Relaxed structures from a DFT study of MoCp2 adsorbed on Si-terminated Mo3Si(110)

They can include metastable forms and reference structures, such as a clean host or a free molecule. Learned potentials proposed many of the starting structures, and made any amorphous part.

A slab (C10H10Mo73Si36), relaxed in rev-vdW-DF2 with the first 48 atoms held:
129
Lattice="14.6733 0 0 -4.8911 13.8341 0 0 0 25" pbc="T T F"
Si 7.337 0 6
Si 3.261 1.153 6
Si -0.815 2.306 6
Si 9.782 3.459 6
Si 5.706 4.611 6
Si 1.63 5.764 6
Si -2.446 6.917 6
Si 8.152 8.07 6
Si 4.076 9.223 6
Si 0 10.376 6
Si -4.076 11.528 6
Si 6.522 12.681 6
Mo 0.815 0.288 6.865
Mo 9.782 0.865 6.865
Mo 7.337 2.594 6.865
Mo 1.63 3.17 6.865
Mo -0.815 4.9 6.865
Mo 8.152 5.476 6.865
Mo 5.706 7.205 6.865
Mo 0 7.782 6.865
Mo -2.446 9.511 6.865
Mo 6.521 10.087 6.865
Mo 4.076 11.817 6.865
Mo -1.63 12.393 6.865
Mo 5.299 0.576 7.729
Mo 12.635 0.576 7.729
Mo 4.484 2.882 7.729
Mo 11.82 2.882 7.729
Mo 3.668 5.188 7.729
Mo 11.005 5.188 7.729
Mo 2.853 7.493 7.729
Mo 10.19 7.493 7.729
Mo 2.038 9.799 7.729
Mo 9.375 9.799 7.729
Mo 1.223 12.105 7.729
Mo 8.559 12.105 7.729
Mo 8.152 0.288 8.594
Mo 2.446 0.865 8.594
Mo 0 2.594 8.594
Mo 8.967 3.17 8.594
Mo 6.522 4.9 8.594
Mo 0.815 5.476 8.594
Mo -1.63 7.205 8.594
Mo 7.337 7.782 8.594
Mo 4.891 9.511 8.594
Mo -0.815 10.087 8.594
Mo -3.261 11.817 8.594
Mo 5.706 12.393 8.594
Si 0.012 0.003 9.436
Si 10.586 1.15 9.435
Si 6.538 2.312 9.434
Si 2.417 3.461 9.44
Si -1.606 4.616 9.445
Si 8.96 5.759 9.426
Si 0.808 8.061 9.431
Si -3.253 9.226 9.428
Si 7.313 10.371 9.444
Si 3.286 11.525 9.437
Si -0.831 12.677 9.433
Si 4.889 6.921 9.452
Mo 4.17 1.474 10.308
Mo 12.951 1.986 10.323
Mo 10.699 3.783 10.322
Mo 4.79 4.308 10.289
Mo 2.521 6.092 10.345
Mo 11.317 6.593 10.321
Mo 9.06 8.396 10.321
Mo 3.181 8.88 10.347
Mo 0.911 10.688 10.289
Mo 9.679 11.206 10.32
Mo 7.43 13.003 10.324
Mo 1.537 13.514 10.311
Mo 7.765 4.034 11.146
Mo 6.952 6.346 11.145
Mo -1.231 8.646 11.142
Mo -2.053 10.953 11.145
Mo 1.215 1.73 11.159
Mo 8.569 1.726 11.159
Mo 0.412 4.043 11.195
Mo -0.403 6.337 11.167
Mo 6.108 8.653 11.175
Mo 5.295 10.949 11.188
Mo -2.862 13.26 11.158
Mo 4.491 13.259 11.159
Mo 11.339 1.417 12.113
Mo 5.78 2.019 12.096
Mo 3.201 3.7 12.072
Mo 12.304 4.35 12.114
Mo 9.713 6.025 12.111
Mo 1.482 8.288 12.142
Mo 10.668 8.96 12.109
Mo 8.08 10.639 12.116
Mo 2.502 11.292 12.072
Mo -0.077 12.951 12.091
Mo 9.042 13.571 12.114
Mo 4.245 6.723 12.214
Si 5.653 4.514 12.611
Si 0.054 10.44 12.629
Si 3.333 1.179 12.681
Si 13.776 2.272 12.697
Si 9.862 3.486 12.691
Si 12.152 6.894 12.689
Si 8.232 8.095 12.693
Si 10.52 11.499 12.69
Si 6.604 12.714 12.696
Si 2.373 13.809 12.687
Si 1.788 5.792 12.776
Si 3.896 9.221 12.764
H 5.578 6.611 13.755
H -0.235 8.34 14.257
Mo 2.738 7.505 14.507
C 4.825 6.769 14.591
C 0.552 8.164 14.985
H 5.516 8.843 15.105
H 4.164 4.694 15.159
H 1.491 10.181 15.301
H 0.26 5.983 15.43
C 5.069 7.911 15.448
C 4.417 5.702 15.478
C 0.794 6.91 15.628
C 1.427 9.132 15.574
C 1.772 7.124 16.644
C 2.155 8.486 16.613
C 4.653 6.127 16.82
C 5.049 7.455 16.803
H 2.165 6.364 17.31
H 2.896 8.955 17.251
H 4.481 5.518 17.707
H 5.261 8.075 17.674

A slab (C10H10Mo73Si36), relaxed in rev-vdW-DF2 with the first 48 atoms held:
129
Lattice="14.6733 0 0 -4.8911 13.8341 0 0 0 25" pbc="T T F"
Si 7.337 0 6
Si 3.261 1.153 6
Si -0.815 2.306 6
Si 9.782 3.459 6
Si 5.706 4.611 6
Si 1.63 5.764 6
Si -2.446 6.917 6
Si 8.152 8.07 6
Si 4.076 9.223 6
Si 0 10.376 6
Si -4.076 11.528 6
Si 6.522 12.681 6
Mo 0.815 0.288 6.865
Mo 9.782 0.865 6.865
Mo 7.337 2.594 6.865
Mo 1.63 3.17 6.865
Mo -0.815 4.9 6.865
Mo 8.152 5.476 6.865
Mo 5.706 7.205 6.865
Mo 0 7.782 6.865
Mo -2.446 9.511 6.865
Mo 6.521 10.087 6.865
Mo 4.076 11.817 6.865
Mo -1.63 12.393 6.865
Mo 5.299 0.576 7.729
Mo 12.635 0.576 7.729
Mo 4.484 2.882 7.729
Mo 11.82 2.882 7.729
Mo 3.668 5.188 7.729
Mo 11.005 5.188 7.729
Mo 2.853 7.493 7.729
Mo 10.19 7.493 7.729
Mo 2.038 9.799 7.729
Mo 9.375 9.799 7.729
Mo 1.223 12.105 7.729
Mo 8.559 12.105 7.729
Mo 8.152 0.288 8.594
Mo 2.446 0.865 8.594
Mo 0 2.594 8.594
Mo 8.967 3.17 8.594
Mo 6.522 4.9 8.594
Mo 0.815 5.476 8.594
Mo -1.63 7.205 8.594
Mo 7.337 7.782 8.594
Mo 4.891 9.511 8.594
Mo -0.815 10.087 8.594
Mo -3.261 11.817 8.594
Mo 5.706 12.393 8.594
Si 10.59 1.146 9.422
Si 6.531 2.31 9.423
Si 2.421 3.456 9.443
Si -1.602 4.607 9.44
Si 8.953 5.759 9.433
Si 4.902 6.921 9.435
Si 0.801 8.065 9.436
Si -3.244 9.229 9.436
Si 7.317 10.383 9.45
Si 3.279 11.53 9.438
Si -0.82 12.675 9.421
Si 14.671 0 9.467
Mo 4.172 1.481 10.315
Mo 10.699 3.776 10.287
Mo 4.786 4.291 10.317
Mo 2.538 6.086 10.322
Mo 11.324 6.589 10.312
Mo 9.061 8.386 10.298
Mo 3.164 8.903 10.321
Mo 0.91 10.7 10.321
Mo 9.692 11.236 10.314
Mo 1.53 13.512 10.32
Mo 12.986 1.96 10.354
Mo 7.416 13.017 10.365
Mo 8.545 1.733 11.143
Mo 7.726 4.04 11.141
Mo -2.021 10.954 11.135
Mo -2.818 13.271 11.125
Mo 4.469 13.258 11.145
Mo 1.222 1.726 11.169
Mo 0.403 4.028 11.191
Mo -0.401 6.338 11.161
Mo 6.919 6.343 11.156
Mo -1.216 8.644 11.159
Mo 6.104 8.644 11.162
Mo 5.289 10.953 11.184
Mo 8.09 10.623 12.044
Mo 11.265 1.41 12.114
Mo 5.785 2.046 12.101
Mo 3.189 3.725 12.117
Mo 12.294 4.36 12.077
Mo 9.704 6.024 12.09
Mo 4.147 6.652 12.113
Mo 1.555 8.335 12.113
Mo 10.669 8.941 12.067
Mo 2.519 11.268 12.11
Mo -0.074 12.943 12.112
Mo 9.065 13.563 12.324
Si 9.822 3.514 12.638
Si 3.356 1.189 12.681
Si 5.627 4.584 12.688
Si 1.711 5.796 12.695
Si 12.149 6.888 12.687
Si 8.232 8.098 12.678
Si 3.993 9.19 12.696
Si 0.074 10.405 12.69
Si 10.615 11.45 12.711
Si 2.365 13.809 12.688
Si 13.753 2.285 12.794
Si 6.57 12.688 12.77
H -3.364 13.803 14.202
Mo 12.322 0.671 14.375
C -4.051 12.987 14.409
H 9.314 1.333 14.564
C -3.632 11.629 14.729
H -2.584 11.345 14.839
C 9.26 13.163 14.841
C 10.202 1.235 15.183
H 11.044 3.317 15.233
H 14.05 0.341 15.365
C 9.934 11.022 15.437
C 8.887 11.901 15.493
C 11.098 2.283 15.563
C 10.619 0.038 15.849
H 9.913 9.984 15.767
H 5.235 12.905 15.787
H 7.896 11.668 15.876
C 12.062 1.741 16.458
C 11.762 0.356 16.632
H 12.874 2.288 16.931
H 7.442 13.493 17.24

A slab (C10H10Mo73Si36), relaxed in rev-vdW-DF2 with the first 48 atoms held:
129
Lattice="14.6733 0 0 -4.8911 13.8341 0 0 0 25" pbc="T T F"
Si 7.337 0 6
Si 3.261 1.153 6
Si -0.815 2.306 6
Si 9.782 3.459 6
Si 5.706 4.611 6
Si 1.63 5.764 6
Si -2.446 6.917 6
Si 8.152 8.07 6
Si 4.076 9.223 6
Si 0 10.376 6
Si -4.076 11.528 6
Si 6.522 12.681 6
Mo 0.815 0.288 6.865
Mo 9.782 0.865 6.865
Mo 7.337 2.594 6.865
Mo 1.63 3.17 6.865
Mo -0.815 4.9 6.865
Mo 8.152 5.476 6.865
Mo 5.706 7.205 6.865
Mo 0 7.782 6.865
Mo -2.446 9.511 6.865
Mo 6.521 10.087 6.865
Mo 4.076 11.817 6.865
Mo -1.63 12.393 6.865
Mo 5.299 0.576 7.729
Mo 12.635 0.576 7.729
Mo 4.484 2.882 7.729
Mo 11.82 2.882 7.729
Mo 3.668 5.188 7.729
Mo 11.005 5.188 7.729
Mo 2.853 7.493 7.729
Mo 10.19 7.493 7.729
Mo 2.038 9.799 7.729
Mo 9.375 9.799 7.729
Mo 1.223 12.105 7.729
Mo 8.559 12.105 7.729
Mo 8.152 0.288 8.594
Mo 2.446 0.865 8.594
Mo 0 2.594 8.594
Mo 8.967 3.17 8.594
Mo 6.522 4.9 8.594
Mo 0.815 5.476 8.594
Mo -1.63 7.205 8.594
Mo 7.337 7.782 8.594
Mo 4.891 9.511 8.594
Mo -0.815 10.087 8.594
Mo -3.261 11.817 8.594
Mo 5.706 12.393 8.594
Si 0.011 0.002 9.434
Si 10.582 1.149 9.437
Si 6.539 2.314 9.438
Si 2.425 3.461 9.438
Si -1.612 4.614 9.439
Si 8.959 5.758 9.426
Si 0.808 8.062 9.428
Si -3.246 9.229 9.428
Si 7.315 10.374 9.439
Si 3.286 11.527 9.44
Si -0.83 12.676 9.434
Si 4.891 6.918 9.455
Mo 4.169 1.474 10.304
Mo 12.946 1.985 10.32
Mo 10.693 3.782 10.324
Mo 4.799 4.317 10.315
Mo 2.528 6.093 10.348
Mo 11.313 6.594 10.321
Mo 9.068 8.396 10.308
Mo 3.194 8.884 10.348
Mo 0.912 10.692 10.293
Mo 9.68 11.206 10.318
Mo 7.429 13.003 10.322
Mo 1.539 13.509 10.31
Mo 6.961 6.349 11.14
Mo -2.049 10.954 11.149
Mo 1.213 1.723 11.157
Mo 8.566 1.728 11.161
Mo 0.4 4.037 11.181
Mo 7.761 4.036 11.152
Mo -0.413 6.338 11.151
Mo -1.234 8.647 11.152
Mo 6.113 8.651 11.157
Mo 5.297 10.949 11.189
Mo -2.863 13.257 11.158
Mo 4.488 13.258 11.163
Mo 3.17 3.686 12.032
Mo 11.339 1.417 12.114
Mo 5.774 2.04 12.084
Mo 12.306 4.35 12.111
Mo 9.716 6.03 12.116
Mo 1.493 8.297 12.109
Mo 10.663 8.957 12.106
Mo 8.083 10.638 12.116
Mo 2.508 11.286 12.078
Mo -0.072 12.945 12.091
Mo 9.041 13.568 12.113
Mo 4.229 6.71 12.246
Si 3.339 1.177 12.681
Si 13.777 2.271 12.692
Si 9.863 3.488 12.694
Si 5.709 4.559 12.695
Si 12.152 6.891 12.691
Si 8.228 8.095 12.667
Si 0.058 10.419 12.651
Si 10.52 11.497 12.689
Si 6.603 12.713 12.696
Si 2.365 13.814 12.685
Si 1.724 5.762 12.758
Si 3.942 9.227 12.779
Mo 2.726 7.467 14.359
C 4.94 6.516 14.582
C 5.495 5.118 14.703
H -0.217 8.38 14.659
C 6.062 7.363 14.924
H 6.018 8.451 14.943
H 4.849 4.301 15.033
C 6.847 5.235 15.148
C 7.185 6.591 15.242
C 0.68 8.181 15.239
H 7.521 4.394 15.313
H 1.708 10.173 15.329
H 4.113 6.587 15.375
H 8.163 6.98 15.522
C 1.681 9.128 15.625
H 0.431 6.009 15.752
C 1.01 6.925 15.838
C 2.62 8.467 16.468
C 2.202 7.103 16.598
H 3.494 8.918 16.932
H 2.696 6.335 17.189

A slab (C10H10Mo73Si36), relaxed in rev-vdW-DF2 with the first 48 atoms held:
129
Lattice="14.6733 0 0 -4.8911 13.8341 0 0 0 25" pbc="T T F"
Si 7.337 0 6
Si 3.261 1.153 6
Si -0.815 2.306 6
Si 9.782 3.459 6
Si 5.706 4.611 6
Si 1.63 5.764 6
Si -2.446 6.917 6
Si 8.152 8.07 6
Si 4.076 9.223 6
Si 0 10.376 6
Si -4.076 11.528 6
Si 6.522 12.681 6
Mo 0.815 0.288 6.865
Mo 9.782 0.865 6.865
Mo 7.337 2.594 6.865
Mo 1.63 3.17 6.865
Mo -0.815 4.9 6.865
Mo 8.152 5.476 6.865
Mo 5.706 7.205 6.865
Mo 0 7.782 6.865
Mo -2.446 9.511 6.865
Mo 6.521 10.087 6.865
Mo 4.076 11.817 6.865
Mo -1.63 12.393 6.865
Mo 5.299 0.576 7.729
Mo 12.635 0.576 7.729
Mo 4.484 2.882 7.729
Mo 11.82 2.882 7.729
Mo 3.668 5.188 7.729
Mo 11.005 5.188 7.729
Mo 2.853 7.493 7.729
Mo 10.19 7.493 7.729
Mo 2.038 9.799 7.729
Mo 9.375 9.799 7.729
Mo 1.223 12.105 7.729
Mo 8.559 12.105 7.729
Mo 8.152 0.288 8.594
Mo 2.446 0.865 8.594
Mo 0 2.594 8.594
Mo 8.967 3.17 8.594
Mo 6.522 4.9 8.594
Mo 0.815 5.476 8.594
Mo -1.63 7.205 8.594
Mo 7.337 7.782 8.594
Mo 4.891 9.511 8.594
Mo -0.815 10.087 8.594
Mo -3.261 11.817 8.594
Mo 5.706 12.393 8.594
Si 0.014 0.006 9.427
Si 10.573 1.151 9.446
Si 2.445 3.455 9.436
Si -1.628 4.613 9.439
Si 8.958 5.769 9.426
Si 4.905 6.914 9.432
Si 0.8 8.057 9.435
Si -3.247 9.226 9.43
Si 7.321 10.374 9.431
Si 3.277 11.54 9.439
Si -0.822 12.683 9.437
Si 6.539 2.304 9.466
Mo 4.178 1.482 10.294
Mo 12.951 1.979 10.314
Mo 10.674 3.783 10.346
Mo 2.547 6.077 10.308
Mo 11.31 6.598 10.315
Mo 9.068 8.394 10.311
Mo 3.167 8.887 10.312
Mo 0.906 10.683 10.293
Mo 9.683 11.214 10.311
Mo 7.429 13.007 10.319
Mo 1.54 13.552 10.337
Mo 4.836 4.253 10.357
Mo 7.743 4.06 11.096
Mo 6.933 6.367 11.121
Mo 1.22 1.728 11.151
Mo 8.562 1.742 11.213
Mo 0.408 4.035 11.156
Mo -0.411 6.337 11.161
Mo -1.23 8.641 11.157
Mo 6.105 8.659 11.152
Mo -2.045 10.945 11.155
Mo 5.292 10.952 11.157
Mo -2.862 13.254 11.151
Mo 4.502 13.27 11.163
Mo -0.111 12.932 12.043
Mo 11.37 1.405 12.109
Mo 3.176 3.709 12.089
Mo 12.31 4.346 12.086
Mo 9.666 6.041 12.121
Mo 4.151 6.641 12.104
Mo 1.553 8.322 12.096
Mo 10.673 8.966 12.097
Mo 8.08 10.653 12.103
Mo 2.513 11.23 12.058
Mo 9.05 13.573 12.103
Mo 5.905 2.064 12.325
Si 3.366 1.186 12.647
Si 13.789 2.279 12.685
Si 1.715 5.783 12.681
Si 12.131 6.881 12.689
Si 8.211 8.14 12.659
Si 3.998 9.178 12.688
Si 0.081 10.399 12.671
Si 10.52 11.499 12.684
Si 6.6 12.706 12.697
Si 2.441 13.716 12.739
Si 9.884 3.455 12.751
Si 5.661 4.626 12.752
Mo 7.735 3.756 13.961
C 6.743 1.661 14.47
H 9.486 6.374 14.495
C 7.294 0.254 14.68
H 6.781 6.544 14.712
C 5.389 1.617 14.921
C 8.816 5.618 14.924
H 7.583 2.288 15.008
H 8.319 0.153 15.061
H 4.754 2.487 15.066
C 7.4 5.735 15.092
C 1.318 13.342 15.308
C 5.085 0.289 15.388
C 9.258 4.454 15.635
H 1.383 12.289 15.58
H 10.286 4.111 15.715
H -0.784 13.8 15.745
C 6.97 4.664 15.94
C 8.125 3.892 16.279
H 5.954 4.494 16.287
H 8.14 3.02 16.931
